Relaxed structures from a DFT study of the 180° domain wall on (11-20) in R3c Li0.841Na0.159NbO3

They can include metastable forms and reference structures, such as a clean host or a free molecule. Learned potentials proposed many of the starting structures, and made any amorphous part.

The alloy with the wall at one place (37 Li, 7 Na, 44 Nb and 132 O atoms), relaxed in r2SCAN+rVV10:
220
Lattice="9.2198 2.9933 -0.0001 -9.2198 5.9866 -0.0017 4.6107 1.4905 28.4605" pbc="T T T"
O 3.07 4.712 0.186
O -6.17 5.444 0.216
O -1.569 2.326 0.283
O -1.53 7.933 0.341
O -1.461 5.072 0.658
O 3.2 2.027 0.88
Nb -2.793 3.575 1.346
Li 0.227 3.632 1.33
Nb 4.154 3.572 1.312
Li 7.098 3.618 1.291
Nb -7.442 6.558 1.333
Li -4.426 6.625 1.332
Nb -0.522 6.582 1.281
Na 2.685 6.576 1.282
O 5.463 5.083 1.993
O 0.848 8.05 1.97
O 0.86 5.323 2.239
O 0.832 1.934 2.257
O 5.488 2.294 2.279
O -3.759 4.931 2.299
O -1.432 3.428 2.86
O -6.086 6.351 2.909
O 3.229 3.891 2.972
O -1.415 6.798 2.958
O 7.786 3.543 3.212
O 3.226 6.532 3.395
Nb -0.529 2.054 3.859
Li 2.497 2.145 3.868
Nb 6.395 2.083 3.915
Nb -5.103 5.092 3.928
Li -2.084 5.1 3.903
Nb 1.787 5.08 3.868
Li 4.77 5.083 3.91
Li 0.172 8.037 3.892
O 0.924 3.503 4.386
O -3.709 6.534 4.567
O 0.872 0.816 4.822
O -3.687 3.796 4.815
O 5.501 3.42 4.894
O 0.882 6.386 4.911
O -1.418 2.291 5.501
O 3.146 4.893 5.515
O -1.395 7.939 5.458
O -6.001 5.304 5.582
O 3.167 2.061 5.811
O -1.418 5.059 5.843
Nb -2.83 3.562 6.473
Na 0.342 3.588 6.476
Nb 4.061 3.576 6.484
Li 7.085 3.593 6.451
Nb -7.426 6.546 6.462
Li -4.411 6.571 6.506
Nb -0.529 6.59 6.468
Li 2.475 6.553 6.492
O 5.5 5.03 7.116
O 0.889 8.042 7.109
O 5.509 2.307 7.366
O -3.712 4.885 7.458
O 0.925 5.433 7.472
O 0.938 1.815 7.583
O -5.995 6.41 8.032
O -1.422 3.383 8.07
O 3.163 3.769 8.123
O -1.395 6.811 8.123
O 7.805 3.542 8.394
O 3.233 6.516 8.386
Li 2.484 2.064 9.046
Nb 6.395 2.102 9.015
Nb -5.143 5.063 9.03
Li -2.135 5.096 9.05
Li 0.191 8.056 9.048
Nb -0.525 2.064 9.067
Nb 1.786 5.098 9.111
Li 4.788 5.106 9.06
O -3.689 6.518 9.551
O 0.871 3.557 9.7
O 5.485 3.409 10.039
O 10.089 3.763 10.009
O 5.509 6.826 10.028
O 0.891 6.433 10.096
O 3.227 4.961 10.591
O -1.448 7.9 10.631
O 7.812 5.258 10.734
O 3.155 8.263 10.657
O 3.156 2.07 11.021
O -1.439 5.055 10.986
Nb 4.09 3.587 11.612
Nb 6.437 6.517 11.646
Nb -0.552 6.572 11.643
Nb 1.77 9.519 11.637
Li 7.077 3.538 11.678
Li 0.223 3.588 11.682
Na -4.235 6.552 11.659
Li 2.475 6.55 11.657
O 5.495 5.05 12.274
O 0.842 8.034 12.309
O 5.473 2.466 12.636
O 0.843 5.314 12.585
O 0.889 1.888 12.656
O -3.637 4.777 12.815
O -6.011 6.25 13.137
O -1.354 3.41 13.202
O 3.159 3.961 13.206
O -1.533 6.81 13.25
O 7.785 3.554 13.592
O 3.142 6.535 13.591
Li -2.037 5.085 14.13
Na 2.718 2.092 14.202
Nb 8.748 5.043 14.213
Li 4.742 5.078 14.186
Nb 4.123 7.995 14.23
Li 0.185 8.142 14.224
Nb 6.403 2.098 14.31
Nb 1.765 5.093 14.255
O 0.854 3.575 14.874
O -3.824 6.591 14.855
O 0.704 6.441 15.147
O 5.312 3.441 15.22
O 10.001 3.823 15.218
O 5.307 6.726 15.303
O 3.055 4.878 15.837
O -1.577 7.904 15.804
O 7.695 5.27 15.861
O 3.083 8.274 15.863
O -1.67 5.132 16.139
O 2.966 2.152 16.346
Li 8.272 3.562 16.835
Nb -0.309 6.582 16.818
Li 3.647 6.576 16.844
Nb 6.629 6.603 16.775
Nb 2.017 9.595 16.81
Li 1.347 3.563 16.861
Nb 4.312 3.68 16.875
Li -3.346 6.586 16.858
O 0.614 8.134 17.339
O 5.277 5.155 17.531
O 5.246 2.287 17.828
O 9.872 4.857 17.786
O 0.655 5.279 17.779
O 5.285 7.888 17.779
O -1.661 6.782 18.348
O 2.945 3.784 18.418
O 7.545 6.408 18.473
O 2.938 9.346 18.481
O 7.586 3.636 18.738
O 2.949 6.626 18.765
Li 3.62 2.093 19.369
Li -0.995 5.126 19.398
Nb 2.051 5.126 19.43
Li 5.934 5.167 19.432
Nb 8.927 5.185 19.393
Nb -2.576 8.137 19.367
Na 1.165 8.122 19.443
Nb 4.351 8.133 19.399
O 0.649 3.662 20.044
O -3.98 6.66 20.041
O 5.263 3.427 20.331
O 0.562 6.232 20.328
O 5.193 6.779 20.433
O 9.809 3.939 20.508
O 7.49 5.284 20.958
O -1.676 7.881 20.996
O 2.953 8.309 21.008
O 2.952 4.916 21.068
O 2.948 2.19 21.313
O -1.73 5.156 21.298
Li 8.283 3.613 21.939
Li 1.34 3.619 21.999
Nb 4.369 3.634 21.98
Nb 11.277 3.669 21.965
Li -3.289 6.597 21.958
Nb -0.303 6.566 21.988
Li 3.633 6.643 21.982
Nb 6.633 6.619 21.97
O 0.611 8.133 22.438
O 5.252 5.145 22.663
O 5.219 7.889 22.929
O 5.237 2.273 22.965
O 9.877 4.897 22.974
O 0.635 5.281 23.004
O -1.691 6.754 23.501
O 2.94 3.767 23.551
O 7.591 6.457 23.584
O 2.931 9.419 23.641
O 7.608 3.616 23.903
O 2.934 6.642 23.917
Nb -2.575 8.126 24.52
Li 3.638 2.144 24.573
Nb 2.071 5.112 24.565
Li 5.878 5.122 24.617
Li -0.951 5.169 24.601
Nb 8.932 5.202 24.578
Na 1.122 8.139 24.569
Nb 4.311 8.156 24.558
O 0.667 3.664 25.239
O -3.976 6.642 25.205
O 5.291 3.366 25.519
O 0.637 6.25 25.554
O 5.165 6.796 25.608
O 9.814 3.947 25.723
O 7.42 5.38 25.961
O -1.602 7.75 26.085
O 3.006 4.887 26.201
O 2.934 8.304 26.168
O 12.2 5.154 26.506
O 7.568 8.132 26.552
Li -3.247 6.589 27.121
Li 3.566 6.609 27.099
Nb 6.555 6.658 27.102
Li 1.33 3.588 27.178
Nb 4.318 3.618 27.193
Na 7.964 3.637 27.171
Nb 11.239 3.663 27.159
Nb -0.256 6.599 27.203
O 5.287 5.108 27.798
O 0.705 8.109 27.777
O 5.404 2.289 28.118
O 0.722 5.238 28.183
O 5.381 7.882 28.162
O 10.076 4.902 28.27

The alloy with the wall at one place (37 Li, 7 Na, 44 Nb and 132 O atoms), relaxed in r2SCAN+rVV10:
220
Lattice="9.2198 2.9933 -0.0059 -9.2198 5.9866 0.0041 4.5927 1.4904 28.465" pbc="T T T"
O -1.548 2.305 0.308
O 3.024 4.895 0.325
O -6.14 5.303 0.285
O -1.582 7.935 0.349
O -1.475 5.052 0.623
O 3.178 2.062 0.829
Nb 1.793 0.594 1.317
Nb -2.798 3.549 1.326
Li 0.182 3.606 1.329
Nb 4.127 3.62 1.288
Li 7.092 3.618 1.329
Li -4.413 6.635 1.339
Nb -0.55 6.561 1.253
Li 2.437 6.636 1.308
O 0.868 8.013 1.8
O 5.464 5.062 2.006
O 0.824 5.315 2.239
O 0.827 1.906 2.27
O 5.463 2.324 2.271
O -3.739 4.922 2.288
O -1.425 3.443 2.851
O -6.091 6.37 2.873
O -1.458 6.794 2.913
O 3.203 3.825 2.999
O 7.771 3.564 3.241
O 3.13 6.555 3.218
Nb 1.782 5.008 3.848
Li -2.13 5.096 3.843
Nb -0.559 2.084 3.894
Li 2.497 2.087 3.881
Nb -5.138 5.039 3.861
Li 4.778 5.033 3.915
Nb -2.846 8.052 3.899
Na 0.327 8.051 3.903
O 0.849 3.535 4.514
O -3.74 6.525 4.517
O 0.925 0.965 4.812
O -3.758 3.769 4.8
O 5.51 3.413 4.917
O 0.92 6.252 4.976
O -1.461 2.28 5.523
O 3.209 4.903 5.469
O -6.032 5.308 5.498
O -1.444 7.874 5.457
O 3.224 2.047 5.81
O -1.452 5.006 5.759
Nb -0.566 6.515 6.432
Li -4.425 6.581 6.445
Li 2.431 6.573 6.42
Nb 1.802 0.621 6.453
Nb -2.874 3.579 6.468
Li 0.153 3.585 6.46
Nb 4.088 3.585 6.461
Li 7.081 3.553 6.461
O 0.879 8.042 6.905
O 5.479 5.042 7.137
O 5.499 2.288 7.386
O -3.764 4.914 7.448
O 0.882 1.925 7.477
O 0.84 5.308 7.468
O -1.42 3.452 7.973
O -6.07 6.403 8.038
O 3.182 3.77 8.132
O -1.476 6.735 8.062
O 7.762 3.563 8.401
O 3.127 6.556 8.38
Nb -0.558 2.099 9
Nb -5.172 5.048 9.045
Nb -2.85 8.021 9.043
Na 0.369 8.05 9.023
Li 2.447 2.041 9.079
Li -2.153 5.042 9.055
Nb 1.808 4.997 9.058
Li 4.822 5.059 9.098
O 0.85 3.545 9.703
O -3.778 6.528 9.69
O 5.43 6.809 9.97
O 5.479 3.363 10.074
O 10.061 3.944 10.06
O 0.959 6.287 10.205
O -1.398 7.771 10.495
O 3.226 4.898 10.605
O 7.714 5.437 10.582
O 3.085 8.293 10.662
O 3.158 2.039 10.986
O -1.505 5.047 11.025
Nb 4.106 3.533 11.628
Li 0.096 3.57 11.62
Nb -0.489 6.516 11.597
Li -4.428 6.627 11.636
Li 2.547 6.572 11.559
Na 7.324 3.569 11.652
Nb 11.007 3.587 11.685
Nb 6.343 6.569 11.658
O 5.399 5.067 12.272
O 0.801 8.08 12.264
O 0.717 1.917 12.643
O -3.877 4.943 12.612
O 5.305 2.316 12.675
O 0.661 5.267 12.705
O -1.576 3.243 13.148
O 3.019 3.781 13.25
O -6.156 6.404 13.228
O -1.578 6.955 13.172
O 2.92 6.633 13.596
O 7.516 3.669 13.818
Li 3.605 2.101 14.23
Na -1.196 5.093 14.242
Nb 1.982 5.111 14.198
Li 5.919 5.067 14.271
Nb 8.921 5.124 14.289
Nb -2.652 8.114 14.278
Li 1.232 8.057 14.271
Nb 4.276 8.123 14.265
O 0.625 3.634 14.922
O -3.969 6.614 14.917
O 5.182 3.371 15.168
O 0.633 6.399 15.224
O 5.272 6.796 15.183
O 9.832 3.74 15.254
O 7.558 5.346 15.837
O 2.919 8.267 15.805
O 2.858 4.863 15.886
O -1.717 7.843 15.932
O 2.903 2.134 16.159
O -1.747 5.195 16.333
Nb 4.267 3.606 16.806
Li 8.19 3.593 16.824
Li 1.283 3.657 16.825
Li 3.57 6.562 16.83
Nb 1.996 9.609 16.824
Li -3.272 6.608 16.863
Nb -0.278 6.629 16.855
Nb 6.596 6.629 16.853
O 5.146 5.186 17.321
O 0.602 8.16 17.507
O 9.82 4.912 17.742
O 5.197 2.327 17.844
O 0.59 5.271 17.844
O 5.171 7.87 17.78
O 2.902 3.78 18.409
O -1.702 6.774 18.45
O 7.494 6.39 18.49
O 2.887 9.404 18.472
O 7.513 3.649 18.768
O 2.909 6.629 18.768
Li 3.613 2.149 19.441
Li -1.002 5.105 19.386
Nb 2.01 5.115 19.419
Na 5.734 5.107 19.422
Nb 8.929 5.124 19.396
Nb -2.592 8.104 19.422
Li 1.267 8.111 19.439
Nb 4.28 8.148 19.425
O -4.026 6.654 20.048
O 0.592 3.653 20.06
O 0.586 6.377 20.308
O 5.148 3.273 20.42
O 9.807 3.804 20.389
O 5.138 6.886 20.532
O 7.515 5.299 21.012
O 2.85 8.287 20.967
O 2.922 4.907 21.059
O -1.737 7.895 21.07
O -1.721 5.157 21.309
O 2.851 2.178 21.352
Li 1.289 3.601 22.009
Li 8.219 3.599 21.996
Li -3.318 6.614 21.983
Nb -0.308 6.581 21.961
Li 3.594 6.633 21.979
Nb 6.628 6.627 21.992
Nb 1.991 9.624 21.99
Nb 4.295 3.61 22.055
O 0.544 8.163 22.492
O 5.229 5.134 22.648
O 9.786 4.875 22.938
O 5.175 2.248 23.033
O 0.614 5.3 22.989
O 5.219 7.909 22.972
O -1.713 6.756 23.528
O 2.877 3.754 23.576
O 7.541 6.462 23.632
O 2.891 9.39 23.634
O 2.911 6.636 23.932
O 7.543 3.617 23.957
Nb -2.611 8.085 24.549
Li 3.6 2.12 24.601
Nb 2.019 5.125 24.599
Li 5.866 5.11 24.638
Li -0.989 5.175 24.613
Nb 8.888 5.189 24.581
Na 1.085 8.11 24.603
Nb 4.291 8.131 24.579
O 0.641 3.641 25.227
O -4.033 6.641 25.242
O 5.247 3.375 25.541
O 0.598 6.217 25.571
O 5.139 6.785 25.63
O 9.783 3.937 25.711
O 7.417 5.391 26.029
O -1.661 7.714 26.131
O 2.976 4.881 26.218
O 2.884 8.3 26.186
O 12.15 5.152 26.538
O 7.529 8.12 26.538
Na 7.961 3.604 27.146
Li -3.304 6.573 27.133
Li 3.552 6.602 27.104
Li 1.319 3.565 27.164
Nb 4.303 3.619 27.2
Nb 11.193 3.65 27.166
Nb 6.537 6.665 27.157
Nb -0.318 6.563 27.254
O 5.269 5.102 27.829
O 0.633 8.101 27.779
O 5.417 2.29 28.093
O 5.298 7.878 28.131
O 0.73 5.203 28.16
O 9.963 4.917 28.251

The alloy with the wall at one place (37 Li, 7 Na, 44 Nb and 132 O atoms), relaxed in r2SCAN+rVV10:
220
Lattice="9.2198 2.9933 0 -9.2198 5.9866 0 4.5763 1.4845 28.4679" pbc="T T T"
O -1.545 2.305 0.311
O 3.031 4.893 0.323
O -6.136 5.302 0.285
O -1.576 7.934 0.347
O -1.472 5.052 0.623
O 3.185 2.059 0.829
Nb 1.797 0.595 1.315
Nb -2.791 3.546 1.324
Li 0.19 3.606 1.331
Nb 4.135 3.618 1.29
Li 7.097 3.616 1.329
Li -4.403 6.636 1.338
Nb -0.543 6.56 1.252
Li 2.443 6.635 1.308
O 0.873 8.014 1.799
O 5.466 5.064 2.008
O 0.832 5.316 2.235
O 0.832 1.905 2.276
O 5.471 2.326 2.268
O -3.734 4.921 2.295
O -1.42 3.444 2.853
O -6.089 6.369 2.877
O -1.455 6.796 2.909
O 3.202 3.822 2.992
O 7.777 3.571 3.239
O 3.14 6.557 3.217
Nb 1.789 5.009 3.85
Li -2.129 5.095 3.84
Nb -0.554 2.086 3.898
Li 2.494 2.085 3.878
Nb -5.13 5.039 3.858
Li 4.779 5.041 3.92
Nb -2.837 8.052 3.897
Na 0.33 8.063 3.899
O 0.847 3.543 4.517
O -3.74 6.533 4.52
O 0.924 0.975 4.821
O -3.755 3.78 4.815
O 5.518 3.422 4.909
O 0.922 6.264 4.961
O -1.436 7.875 5.444
O -1.469 2.284 5.529
O 3.218 4.902 5.454
O -6.034 5.31 5.503
O 3.223 2.046 5.797
O -1.461 5.013 5.751
Nb 4.098 3.571 6.448
Nb -0.557 6.505 6.424
Li 2.427 6.554 6.411
Nb 1.821 0.602 6.453
Li 7.08 3.53 6.459
Nb -2.858 3.565 6.477
Li 0.167 3.597 6.465
Li -4.403 6.599 6.45
O 0.872 8.047 6.898
O 5.466 5.056 7.143
O 5.495 2.309 7.38
O 0.829 5.313 7.438
O 0.87 1.921 7.485
O -3.774 4.913 7.475
O -1.423 3.475 7.976
O -6.093 6.427 8.047
O -1.492 6.764 8.043
O 3.158 3.781 8.101
O 7.752 3.571 8.382
O 3.092 6.574 8.358
Nb -0.523 2.083 8.977
Li 2.485 2.094 9.029
Nb -5.145 5.033 9.018
Li -2.053 5.108 9.012
Na 0.344 8.081 9.008
Nb 1.816 5.004 9.054
Li 4.802 5.08 9.075
Nb -2.833 8.027 9.056
O 0.836 3.554 9.687
O -3.808 6.554 9.674
O 5.405 3.403 10.045
O 9.924 3.951 10.121
O 0.804 6.28 10.118
O 5.252 6.81 10.058
O 7.566 5.408 10.518
O -1.513 7.756 10.525
O 3.119 4.879 10.598
O 2.987 8.277 10.641
O 2.973 2.138 11.012
O -1.684 5.141 11.05
Nb -2.656 3.639 11.613
Nb -7.218 6.635 11.628
Li 3.564 6.569 11.626
Li 1.235 3.584 11.7
Nb 4.3 3.634 11.656
Na 8.036 3.614 11.667
Li -3.307 6.608 11.69
Nb -0.293 6.615 11.658
O 5.234 5.14 12.299
O 0.657 8.122 12.278
O -3.967 4.915 12.6
O 0.674 1.898 12.656
O 5.22 2.292 12.657
O 0.592 5.253 12.686
O -1.724 6.928 13.128
O -1.705 3.228 13.21
O 2.905 3.801 13.19
O -6.308 6.388 13.307
O 2.918 6.645 13.586
O 7.499 3.678 13.783
Li 3.571 2.118 14.2
Na -1.188 5.101 14.228
Nb 2.001 5.129 14.219
Li 5.948 5.121 14.227
Li 1.309 8.122 14.228
Nb 4.31 8.121 14.237
Nb 6.579 2.142 14.286
Nb 8.958 5.108 14.279
O 0.608 3.647 14.911
O -4.001 6.635 14.905
O 5.152 3.383 15.134
O 0.614 6.421 15.196
O 5.254 6.815 15.207
O 9.813 3.747 15.278
O 2.909 8.26 15.832
O 2.861 4.881 15.873
O 7.549 5.336 15.851
O -1.72 7.858 15.916
O 2.885 2.145 16.165
O -1.75 5.198 16.325
Li 1.281 3.626 16.822
Nb 4.279 3.588 16.8
Li 8.212 3.608 16.834
Nb -0.269 6.618 16.848
Li 3.599 6.58 16.83
Nb 2.013 9.588 16.827
Li -3.279 6.586 16.857
Nb 6.609 6.615 16.852
O 5.147 5.175 17.317
O 0.597 8.156 17.507
O 5.209 2.316 17.826
O 9.813 4.911 17.753
O 0.603 5.269 17.825
O 5.171 7.868 17.789
O 2.912 3.785 18.4
O -1.695 6.777 18.439
O 7.496 6.397 18.499
O 2.888 9.411 18.489
O 7.511 3.65 18.772
O 2.911 6.631 18.77
Li 3.608 2.148 19.447
Li -1.005 5.106 19.388
Nb 2.019 5.112 19.418
Na 5.733 5.109 19.421
Nb 8.932 5.126 19.398
Nb -2.584 8.101 19.419
Li 1.265 8.111 19.441
Nb 4.285 8.147 19.427
O -4.018 6.655 20.048
O 0.599 3.658 20.058
O 0.588 6.373 20.303
O 5.15 3.27 20.414
O 9.807 3.804 20.398
O 5.14 6.885 20.538
O 7.516 5.297 21.017
O 2.853 8.284 20.973
O 2.931 4.906 21.055
O -1.728 7.892 21.067
O -1.717 5.157 21.31
O 2.854 2.177 21.354
Li 1.295 3.597 22.007
Li 8.227 3.599 21.994
Li -3.314 6.609 21.982
Nb -0.3 6.577 21.96
Li 3.601 6.633 21.981
Nb 6.631 6.626 21.994
Nb 1.994 9.622 21.986
Nb 4.301 3.607 22.053
O 0.549 8.158 22.494
O 5.233 5.13 22.649
O 9.79 4.875 22.941
O 5.182 2.245 23.031
O 0.622 5.296 22.988
O 5.222 7.908 22.975
O -1.706 6.754 23.528
O 2.885 3.754 23.575
O 7.543 6.461 23.636
O 2.894 9.39 23.637
O 2.915 6.634 23.933
O 7.548 3.614 23.956
Nb -2.604 8.082 24.542
Li 3.602 2.117 24.6
Nb 2.024 5.124 24.598
Li 5.871 5.113 24.637
Li -0.986 5.172 24.614
Nb 8.892 5.189 24.583
Na 1.089 8.11 24.605
Nb 4.295 8.131 24.582
O 0.646 3.64 25.228
O -4.028 6.642 25.242
O 5.252 3.375 25.541
O 0.603 6.216 25.572
O 5.143 6.784 25.63
O 9.787 3.936 25.712
O 7.42 5.389 26.029
O -1.656 7.714 26.131
O 2.98 4.88 26.218
O 2.888 8.3 26.186
O 12.155 5.152 26.538
O 7.533 8.119 26.538
Na 7.965 3.604 27.147
Li -3.301 6.574 27.128
Li 3.558 6.602 27.104
Li 1.321 3.565 27.158
Nb 4.309 3.62 27.195
Nb 11.198 3.651 27.167
Nb 6.544 6.664 27.159
Nb -0.314 6.564 27.253
O 5.272 5.102 27.83
O 0.637 8.1 27.78
O 5.421 2.292 28.094
O 5.303 7.878 28.129
O 9.969 4.918 28.25
O 0.733 5.204 28.163

The alloy with the wall at one place (37 Li, 7 Na, 44 Nb and 132 O atoms), relaxed in r2SCAN+rVV10:
220
Lattice="9.2198 2.9933 0 -9.2198 5.9866 0 4.5763 1.4845 28.4679" pbc="T T T"
O -1.536 2.313 0.307
O 3.036 4.902 0.323
O -6.128 5.31 0.282
O -1.572 7.942 0.347
O -1.465 5.059 0.621
O 3.189 2.067 0.828
Nb -0.541 6.571 1.249
Nb 1.802 0.603 1.314
Nb -2.789 3.557 1.32
Li 0.192 3.614 1.326
Nb 4.137 3.628 1.286
Li 7.101 3.625 1.326
Li -4.4 6.643 1.334
Li 2.445 6.642 1.304
O 0.879 8.021 1.798
O 5.475 5.069 2.004
O 0.834 5.32 2.237
O 0.834 1.911 2.27
O 5.473 2.329 2.268
O -3.732 4.927 2.287
O -1.418 3.452 2.852
O -6.084 6.378 2.875
O -1.446 6.801 2.911
O 3.214 3.832 2.996
O 7.779 3.573 3.24
O 3.138 6.564 3.218
Nb 1.791 5.015 3.847
Li -2.12 5.108 3.842
Nb -0.555 2.095 3.892
Li 2.506 2.098 3.883
Nb 6.382 2.074 3.894
Nb -5.131 5.048 3.858
Li 4.783 5.035 3.914
Na 0.333 8.056 3.899
O 0.862 3.536 4.51
O -3.727 6.528 4.514
O 0.928 0.966 4.815
O -3.754 3.771 4.8
O 5.518 3.416 4.913
O 0.929 6.258 4.971
O -1.447 2.288 5.528
O 3.218 4.906 5.467
O -6.019 5.316 5.503
O -1.434 7.88 5.454
O 3.229 2.047 5.815
O -1.448 5.007 5.762
Nb 1.806 0.623 6.446
Nb -0.56 6.521 6.432
Li -4.406 6.588 6.436
Li 2.444 6.576 6.419
Nb -2.872 3.585 6.463
Li 0.166 3.588 6.451
Nb 4.093 3.589 6.466
Li 7.089 3.558 6.465
O 0.894 8.04 6.908
O 5.493 5.041 7.132
O 5.509 2.286 7.382
O 0.889 1.919 7.486
O -3.761 4.914 7.45
O 0.847 5.297 7.454
O -1.418 3.459 7.99
O 3.199 3.781 8.13
O -6.073 6.412 8.058
O -1.457 6.739 8.058
O 7.779 3.568 8.411
O 3.141 6.56 8.386
Nb -0.551 2.117 8.999
Nb -5.176 5.069 9.046
Li -2.135 5.08 9.047
Nb -2.855 8.039 9.046
Na 0.354 8.059 9.024
Li 2.467 2.075 9.094
Nb 1.795 5.024 9.058
Li 4.799 5.033 9.079
O 0.879 3.534 9.701
O -3.752 6.511 9.687
O 5.447 6.777 9.958
O 5.484 3.367 10.053
O 10.085 3.933 10.088
O 0.963 6.295 10.182
O -1.391 7.766 10.506
O 3.237 4.889 10.61
O 7.756 5.414 10.606
O 3.133 8.273 10.691
O 3.199 2.029 11.009
O -1.487 5.035 11.036
Nb -0.515 6.524 11.631
Li 2.481 6.524 11.62
Nb 6.33 6.562 11.611
Li 0.144 3.547 11.659
Nb 4.067 3.558 11.666
Na 7.252 3.553 11.659
Nb 11.013 3.574 11.686
Li -4.415 6.603 11.668
O 5.436 5.056 12.288
O 0.841 8.061 12.274
O 5.443 2.319 12.622
O -3.775 4.902 12.642
O 0.788 5.275 12.641
O 0.901 1.904 12.747
O -1.432 3.247 13.118
O -6.029 6.412 13.234
O -1.458 6.964 13.218
O 3.099 3.817 13.275
O 3.115 6.551 13.581
O 7.768 3.535 13.777
Li 2.551 2.1 14.177
Na -1.934 5.078 14.198
Li 4.782 5.127 14.222
Nb 4.1 8.026 14.231
Li 0.115 8.107 14.202
Nb 6.364 2.08 14.294
Nb 1.771 5.08 14.297
Nb 8.736 5.058 14.256
O 0.785 3.59 14.918
O -3.789 6.554 14.893
O 5.304 3.437 15.178
O 0.684 6.429 15.206
O 5.357 6.819 15.209
O 9.962 3.769 15.279
O 3.017 4.896 15.814
O 7.686 5.318 15.89
O -1.591 7.847 15.883
O 3.061 8.25 15.875
O 2.946 2.134 16.172
O -1.669 5.154 16.349
Nb 4.275 3.6 16.828
Nb 6.604 6.612 16.834
Nb 2.001 9.596 16.791
Li 1.261 3.6 16.883
Li 8.21 3.574 16.85
Li 3.632 6.546 16.853
Li -3.27 6.563 16.881
Nb -0.301 6.653 16.877
O 5.202 5.159 17.345
O 0.65 8.148 17.522
O 5.239 2.303 17.821
O 9.877 4.898 17.781
O 0.635 5.272 17.828
O 5.242 7.856 17.808
O 2.935 3.791 18.379
O -1.671 6.779 18.433
O 7.526 6.371 18.495
O 2.919 9.389 18.491
O 7.541 3.643 18.771
O 2.959 6.622 18.763
Li 3.605 2.137 19.437
Li -0.998 5.09 19.375
Nb 2.021 5.14 19.407
Na 5.758 5.13 19.439
Nb 8.945 5.142 19.404
Nb -2.579 8.119 19.425
Li 1.3 8.15 19.442
Nb 4.294 8.174 19.419
O 0.62 3.663 20.062
O -3.991 6.66 20.056
O 0.619 6.387 20.301
O 5.172 3.275 20.404
O 9.815 3.81 20.412
O 5.149 6.901 20.552
O 2.945 4.901 21.042
O 7.531 5.302 21.022
O 2.868 8.287 20.976
O -1.709 7.896 21.062
O 2.873 2.178 21.348
O -1.694 5.162 21.303
Li 1.314 3.606 22.003
Nb 4.31 3.616 22.049
Li 8.247 3.608 21.991
Li -3.298 6.618 21.987
Nb -0.285 6.584 21.96
Li 3.614 6.637 21.969
Nb 6.639 6.639 21.986
Nb 2.007 9.628 21.983
O 0.563 8.161 22.497
O 5.244 5.134 22.645
O 9.806 4.883 22.943
O 5.195 2.254 23.024
O 0.636 5.301 22.982
O 5.243 7.921 22.981
O -1.693 6.763 23.522
O 2.899 3.763 23.568
O 7.551 6.468 23.634
O 2.904 9.398 23.638
O 2.928 6.641 23.929
O 7.561 3.622 23.953
Nb -2.595 8.093 24.539
Li 3.612 2.127 24.598
Nb 2.035 5.134 24.597
Li 5.88 5.122 24.635
Li -0.98 5.18 24.612
Nb 8.899 5.202 24.577
Na 1.098 8.12 24.606
Nb 4.303 8.143 24.579
O 0.658 3.648 25.224
O -4.017 6.652 25.241
O 5.263 3.382 25.538
O 0.614 6.222 25.567
O 5.15 6.793 25.632
O 9.793 3.947 25.713
O 7.429 5.398 26.029
O -1.644 7.721 26.126
O 2.992 4.888 26.214
O 2.896 8.308 26.187
O 12.163 5.16 26.536
O 7.54 8.127 26.535
Na 7.971 3.611 27.144
Li -3.293 6.58 27.126
Li 3.566 6.611 27.102
Li 1.33 3.571 27.155
Nb 4.317 3.627 27.196
Nb 11.202 3.66 27.161
Nb 6.549 6.672 27.154
Nb -0.308 6.571 27.251
O 5.281 5.108 27.828
O 0.644 8.106 27.777
O 5.43 2.297 28.09
O 5.311 7.885 28.131
O 0.741 5.208 28.156
O 9.976 4.925 28.251
